Relaxed point defects in NaBO2 (R-3c)

Each is one defect in a periodic cell, named by the atoms that it adds and removes. Nearby atoms may have rearranged, and its site needn't be the most stable one. Unless it was free, the lattice is the bulk crystal's, which may come from another functional.

F in place of one O atom (B24FNa24O47, charge +1), loosely relaxed in r2SCAN:
96
Lattice="5.9304 -3.4239 -8.4612 0 6.8478 -8.4612 5.9304 3.4239 8.4612" pbc="T T T"
O 4.537 3.424 -12.266
B 5.194 2.169 -12.193
O 6.606 2.22 -12.179
B 7.364 3.416 -12.16
O 6.615 4.617 -12.162
B 5.203 4.674 -12.188
Na 6.659 0 -11.104
Na 2.602 4.517 -11.123
Na 8.532 5.754 -11.088
O 7.3 1.053 -8.99
B 6.659 2.194 -8.994
O 5.247 2.265 -9.002
O 7.333 3.438 -8.988
O 3.204 3.489 -8.991
B 4.513 3.474 -8.988
O 5.282 4.666 -8.966
B 6.696 4.701 -8.939
O 7.378 5.82 -8.87
Na 5.197 0.048 -7.957
Na 9.296 4.315 -7.991
Na 3.336 5.791 -7.957
O 5.212 -2.226 -6.853
B 6.662 -2.163 -6.872
O 7.285 -1.031 -6.881
Na 8.532 1.06 -6.868
Na 2.602 2.363 -6.881
O 1.355 4.456 -6.868
B 0.732 5.589 -6.877
O 11.143 5.65 -6.895
O 1.36 6.849 -6.875
Na 6.437 6.847 -6.874
F 9.166 6.847 -6.876
B 10.525 6.848 -6.875
Na 3.367 -0.891 -5.758
O 4.586 1.038 -5.826
B 5.228 2.177 -5.814
O 6.641 2.248 -5.823
O 4.552 3.417 -5.798
B 7.378 3.452 -5.825
O 8.688 3.478 -5.838
O 6.607 4.639 -5.805
B 5.191 4.675 -5.802
O 4.524 5.802 -5.813
Na 3.336 7.905 -5.792
O 7.38 7.876 -4.881
O 9.134 -0.066 -4.759
O 1.37 2.371 -4.759
Na 6.699 0.011 -4.741
Na 2.596 4.476 -4.739
Na 8.458 5.713 -4.644
O 4.55 -1.04 -3.704
Na 3.317 1.117 -3.682
Na 9.266 2.346 -3.714
O 10.46 4.466 -3.711
O 2.741 6.837 -3.688
Na 5.156 6.846 -3.682
O 7.297 1.038 -2.669
O 5.232 2.228 -2.657
B 6.642 2.174 -2.661
O 3.17 3.424 -2.645
B 4.478 3.424 -2.644
O 7.305 3.424 -2.645
O 5.232 4.62 -2.631
B 6.642 4.675 -2.627
O 7.297 5.81 -2.619
B 1.434 0.008 -1.59
O 2.742 0.01 -1.599
Na 5.156 0.002 -1.606
O 0.677 1.203 -1.571
B 11.126 1.254 -1.556
O 10.461 2.381 -1.577
Na 9.266 4.503 -1.574
Na 3.317 5.732 -1.607
O 4.549 7.889 -1.585
B 5.203 9.022 -1.561
O 6.615 9.079 -1.588
O 10.467 0 -1.483
Na 8.458 1.133 -0.644
Na 2.597 2.371 -0.549
Na 6.699 6.838 -0.547
O 4.523 1.046 0.525
B 5.191 2.173 0.514
O 6.606 2.209 0.515
O 4.553 3.431 0.511
B 7.378 3.395 0.537
O 6.641 4.6 0.534
B 5.229 4.671 0.526
O 4.587 5.81 0.536
O 8.688 3.369 0.55
Na 5.196 6.8 2.669
B 6.697 2.147 3.651
O 5.283 2.182 3.678
B 4.513 3.374 3.7
O 7.334 3.41 3.698
O 5.246 4.583 3.715
B 6.659 4.654 3.707

F in place of one O atom (B24FNa24O47, charge -1), loosely relaxed in r2SCAN:
96
Lattice="5.9304 -3.4239 -8.4612 0 6.8478 -8.4612 5.9304 3.4239 8.4612" pbc="T T T"
B 4.993 2.373 -12.799
O 6.543 2.281 -12.52
B 7.314 3.392 -12.261
O 6.64 4.644 -12.116
B 5.213 4.739 -12.036
O 4.517 3.556 -11.91
Na 6.433 0.267 -11.254
Na 2.642 4.545 -11.071
Na 8.502 5.707 -11.123
O 7.427 1.129 -9.01
B 6.74 2.243 -8.968
O 3.246 3.384 -9.05
B 4.55 3.437 -8.997
O 7.372 3.511 -8.961
O 5.333 2.26 -8.924
O 5.278 4.656 -8.932
B 6.69 4.745 -8.929
O 7.317 5.9 -8.895
Na 5.155 0.035 -7.949
Na 9.391 4.444 -7.922
Na 3.406 5.81 -7.945
O 1.692 4.5 -7.003
O 11.359 5.442 -7.021
B 0.886 5.539 -6.957
O 7.027 -1.05 -6.936
Na 8.491 0.953 -6.864
Na 2.591 2.366 -6.888
O 1.425 6.859 -6.893
B 6.518 -2.263 -6.752
Na 6.575 6.871 -6.84
F 9.257 6.373 -6.571
O 5.202 -2.511 -6.382
B 10.696 6.362 -6.062
O 8.67 3.196 -5.953
B 7.374 3.304 -5.867
O 4.411 1.096 -5.818
B 5.139 2.181 -5.794
O 6.547 2.154 -5.819
Na 11.089 3.433 -5.812
O 4.551 3.467 -5.753
O 6.689 4.545 -5.812
B 5.278 4.673 -5.781
O 4.698 5.848 -5.79
Na 3.306 7.843 -5.804
Na 3.478 -1.063 -5.694
O 7.44 7.949 -4.868
O 9.11 -0.177 -4.842
O 1.248 2.435 -4.807
Na 2.559 4.508 -4.769
Na 6.636 -0.042 -4.74
Na 8.408 5.769 -4.605
O 10.347 4.585 -3.891
Na 3.305 1.086 -3.655
Na 9.315 2.475 -3.739
O 2.714 6.789 -3.704
Na 5.104 6.873 -3.659
O 4.652 -0.902 -3.596
O 7.408 1.127 -2.683
B 6.702 2.228 -2.658
O 3.172 3.335 -2.682
O 7.31 3.509 -2.653
O 5.288 2.23 -2.632
B 4.476 3.392 -2.647
O 5.187 4.615 -2.626
B 6.593 4.726 -2.622
O 7.188 5.893 -2.624
Na 9.377 4.69 -1.784
O 0.709 1.216 -1.652
B 1.429 0.004 -1.602
O 2.736 -0.026 -1.566
Na 5.185 0.056 -1.559
O 10.469 0.075 -1.636
B 11.166 1.307 -1.643
O 10.54 2.46 -1.647
Na 3.34 5.796 -1.605
O 4.482 7.968 -1.634
B 5.171 9.08 -1.613
O 6.585 9.093 -1.625
Na 8.575 1.092 -0.607
Na 2.468 2.38 -0.553
Na 6.716 6.912 -0.513
O 4.724 5.851 0.441
O 4.482 1.083 0.543
B 5.181 2.189 0.522
O 6.595 2.169 0.507
B 7.418 3.324 0.541
O 4.583 3.467 0.517
O 6.719 4.552 0.528
B 5.307 4.685 0.494
O 8.721 3.229 0.571
O 5.306 2.175 3.674
B 6.72 2.194 3.667
B 4.485 3.333 3.67
O 7.312 3.475 3.729
O 5.177 4.563 3.702
B 6.59 4.693 3.699

F in place of one O atom (B24FNa24O47, atomic moments summing to 0.5 μB), loosely relaxed in r2SCAN:
96
Lattice="5.9304 -3.4239 -8.4612 0 6.8478 -8.4612 5.9304 3.4239 8.4612" pbc="T T T"
O 6.592 2.206 -12.171
B 7.375 3.382 -12.178
O 6.653 4.597 -12.173
B 5.18 2.198 -12.057
B 5.242 4.671 -12.046
O 4.586 3.45 -11.784
Na 2.609 4.494 -11.057
Na 8.512 5.771 -11.113
O 7.38 1.094 -9.014
B 6.69 2.207 -8.98
O 3.186 3.359 -8.95
O 7.322 3.475 -8.986
B 6.629 4.708 -8.963
O 7.246 5.863 -8.989
O 5.278 2.219 -8.94
B 4.494 3.399 -8.946
O 5.218 4.616 -8.916
Na 9.341 4.41 -7.99
Na 5.19 -0.003 -7.94
Na 3.323 5.764 -7.916
F 9.145 6.765 -7.18
O 11.181 5.616 -6.988
O 5.184 -2.241 -6.918
B 6.592 -2.161 -6.901
O 7.237 -1.017 -6.919
Na 8.522 1.033 -6.861
O 1.429 4.494 -6.896
B 0.725 5.602 -6.914
O 1.355 6.873 -6.861
Na 6.528 6.87 -6.894
Na 2.583 2.362 -6.849
B 10.469 6.793 -6.584
Na 3.442 -0.986 -5.755
O 4.551 1.063 -5.8
B 5.22 2.188 -5.803
O 6.634 2.231 -5.816
O 4.573 3.446 -5.791
B 7.402 3.42 -5.832
O 8.711 3.405 -5.85
Na 11.144 3.482 -5.79
O 6.658 4.623 -5.823
B 5.242 4.689 -5.814
O 4.603 5.832 -5.832
Na 3.293 7.899 -5.828
O 7.449 7.914 -4.893
O 9.149 -0.127 -4.802
Na 6.676 -0.024 -4.764
O 1.327 2.407 -4.766
Na 2.59 4.492 -4.771
Na 8.545 5.769 -4.662
O 4.613 -1.028 -3.658
Na 3.335 1.066 -3.673
Na 9.306 2.368 -3.716
O 10.415 4.512 -3.674
O 2.753 6.768 -3.737
Na 5.146 6.854 -3.695
O 7.384 1.091 -2.705
O 5.277 2.211 -2.65
B 6.691 2.201 -2.672
O 3.186 3.348 -2.658
B 4.494 3.39 -2.652
O 7.319 3.471 -2.651
O 5.211 4.608 -2.651
O 7.239 5.857 -2.652
Na 0.766 3.435 -2.632
B 6.622 4.702 -2.647
O 10.478 0.029 -1.652
O 2.75 -0.054 -1.58
B 1.441 -0.024 -1.594
Na 5.162 0.013 -1.565
O 0.711 1.185 -1.601
B 11.159 1.265 -1.612
O 10.528 2.413 -1.61
Na 9.263 4.501 -1.557
Na 3.337 5.753 -1.607
O 4.501 7.918 -1.643
B 5.181 9.037 -1.625
O 6.596 9.065 -1.614
Na 8.554 1.113 -0.618
Na 2.573 2.351 -0.514
Na 6.681 6.87 -0.51
O 4.506 1.079 0.52
B 5.186 2.198 0.516
O 6.601 2.207 0.507
O 8.689 3.349 0.538
B 7.381 3.389 0.535
O 4.552 3.46 0.519
O 6.661 4.605 0.544
B 5.249 4.691 0.522
O 4.629 5.84 0.497
B 6.741 2.168 3.642
O 5.326 2.175 3.66
B 4.526 3.348 3.678
O 7.35 3.446 3.698
O 5.235 4.572 3.7
B 6.645 4.674 3.7
